Relaxed surfaces of La4Ni3Au (Pmm2)

Miller indices refer to the conventional cell with roughly a = 4.0 Å, b = 4.6 Å, c = 10.7 Å. A slab's termination, or an adsorbate's site, needn't be the most stable one. Unless it was free, the lattice is the bulk crystal's, which may come from another functional.

A (001) slab (1 Au, 4 La and 3 Ni atoms), relaxed in RPBE with the first 4 atoms held:
8
Lattice="3.9985 0 0 0 4.658 0 0 0 23.8832" pbc="T T F"
Ni 1.999 0 10.213
La 0 2.329 10.953
La 1.999 0 13.263
Ni 0 2.329 13.926
La 0 0 7.933
Au 1.999 2.329 8.499
Ni 0 0 15.26
La 1.999 2.329 16.052

A (001) slab (1 Au, 4 La and 3 Ni atoms), relaxed in RPBE with the first 4 atoms held:
8
Lattice="3.9985 0 0 0 4.658 0 0 0 23.8832" pbc="T T F"
La 0 0 6.683
Au 1.999 2.329 7.249
Ni 1.999 0 8.963
La 0 2.329 9.703
La 1.999 0 12.045
Ni 0 2.329 12.829
Ni 0 0 14.04
La 1.999 2.329 14.877

A (001) slab with C added as an adsorbate (2 Au, 1 C, 8 La and 6 Ni atoms), relaxed in RPBE with the first 8 atoms held:
17
Lattice="3.9985 4.658 0 -3.9985 4.658 0 0 0 23.8832" pbc="T T F"
La 0 0 6.683
La 0 4.658 6.683
Au -1.999 2.329 7.249
Au 1.999 2.329 7.249
Ni -1.999 4.658 8.963
Ni 1.999 4.658 8.963
La 0 2.329 9.703
La 0 6.987 9.703
La -1.999 4.657 12.022
La 1.999 4.656 12.051
Ni -0.001 2.327 12.753
Ni 0.001 6.985 12.753
Ni -3.788 4.656 14.223
Ni -0.21 4.656 14.223
C -1.999 4.656 14.687
La 1.999 2.516 14.956
La 1.999 6.795 14.957

A (001) slab with C added as an adsorbate (2 Au, 1 C, 8 La and 6 Ni atoms), relaxed in RPBE with the first 8 atoms held:
17
Lattice="3.9985 4.658 0 -3.9985 4.658 0 0 0 23.8832" pbc="T T F"
La 0 0 6.683
La 0 4.658 6.683
Au -1.999 2.329 7.249
Au 1.999 2.329 7.249
Ni -1.999 4.658 8.963
Ni 1.999 4.658 8.963
La 0 2.329 9.703
La 0 6.987 9.703
La -1.999 4.658 12.219
La 1.999 4.658 12.219
Ni 0 2.329 12.589
Ni 0 6.987 13.018
Ni 0 0.318 14.281
Ni 0 4.34 14.281
C 0 2.329 14.472
La -1.767 6.987 15.265
La 1.767 6.987 15.265

A (001) slab with C added as an adsorbate (2 Au, 1 C, 8 La and 6 Ni atoms), relaxed in RPBE with the first 8 atoms held:
17
Lattice="3.9985 4.658 0 -3.9985 4.658 0 0 0 23.8832" pbc="T T F"
La 0 0 6.683
La 0 4.658 6.683
Au -1.999 2.329 7.249
Au 1.999 2.329 7.249
Ni -1.999 4.658 8.963
Ni 1.999 4.658 8.963
La 0 2.329 9.703
La 0 6.987 9.703
La -2.048 4.668 12.132
La 2.053 4.667 12.14
Ni 0.003 6.805 12.658
Ni 0.004 2.497 12.869
C 0.003 8.199 13.869
Ni 0.003 4.713 14.092
Ni 0.004 0.612 14.444
La -2.052 2.521 15.1
La 2.062 2.515 15.105

A (001) slab with O added as an adsorbate (2 Au, 8 La, 6 Ni and 1 O atoms), relaxed in RPBE with the first 8 atoms held:
17
Lattice="3.9985 4.658 0 -3.9985 4.658 0 0 0 23.8832" pbc="T T F"
La -1.999 2.329 6.581
La 1.999 2.329 6.581
Ni 0 0 7.373
Ni 0 4.658 7.373
Ni 0 2.329 8.707
Ni 0 6.987 8.707
La -1.999 4.658 9.37
La 1.999 4.658 9.37
La -0.002 2.33 11.778
La -0.002 6.986 11.778
Ni 1.999 4.658 12.403
Ni -2.001 4.658 12.545
Au 1.997 2.458 14.089
Au 1.997 6.858 14.088
La -3.792 4.658 15.153
La -0.212 4.658 15.156
O -2.003 4.658 16.348

A (001) slab with O added as an adsorbate (2 Au, 8 La, 6 Ni and 1 O atoms), relaxed in RPBE with the first 8 atoms held:
17
Lattice="3.9985 4.658 0 -3.9985 4.658 0 0 0 23.8832" pbc="T T F"
La 0 0 6.683
La 0 4.658 6.683
Au -1.999 2.329 7.249
Au 1.999 2.329 7.249
Ni -1.999 4.658 8.963
Ni 1.999 4.658 8.963
La 0 2.329 9.703
La 0 6.987 9.703
La -2.001 4.657 12.054
La 1.998 4.659 12.054
Ni 0 2.329 12.812
Ni -0.002 6.987 12.768
Ni 0 0.013 13.882
Ni -0.001 4.644 13.882
La -1.785 6.987 15.158
La 1.78 6.987 15.162
O -0.003 6.987 16.366

A (001) slab with O added as an adsorbate (2 Au, 8 La, 6 Ni and 1 O atoms), relaxed in RPBE with the first 8 atoms held:
17
Lattice="3.9985 4.658 0 -3.9985 4.658 0 0 0 23.8832" pbc="T T F"
La 0 0 6.683
La 0 4.658 6.683
Au -1.999 2.329 7.249
Au 1.999 2.329 7.249
Ni -1.999 4.658 8.963
Ni 1.999 4.658 8.963
La 0 2.329 9.703
La 0 6.987 9.703
La -2.037 4.652 12.05
La 2.037 4.652 12.049
Ni 0 6.878 12.607
Ni 0 2.206 12.881
Ni 0 4.566 13.936
Ni 0 0.079 14.231
La -1.893 7.004 15.003
La 1.892 7.004 15.003
O 0 8.027 15.659

A (001) slab (2 Au, 8 La and 6 Ni atoms), relaxed in RPBE with the first 8 atoms held:
16
Lattice="3.9985 4.658 0 -3.9985 4.658 0 0 0 23.8832" pbc="T T F"
La -1.999 2.329 6.581
La 1.999 2.329 6.581
Ni 0 0 7.373
Ni 0 4.658 7.373
Ni 0 2.329 8.707
Ni 0 6.987 8.707
La -1.999 4.658 9.37
La 1.999 4.658 9.37
La 0 2.329 11.748
La 0 6.987 11.748
Ni -2 4.658 12.486
Ni 1.999 4.658 12.498
Au -2 2.331 14.209
Au -2 6.985 14.209
La 0.001 4.658 14.764
La 3.996 4.658 14.765
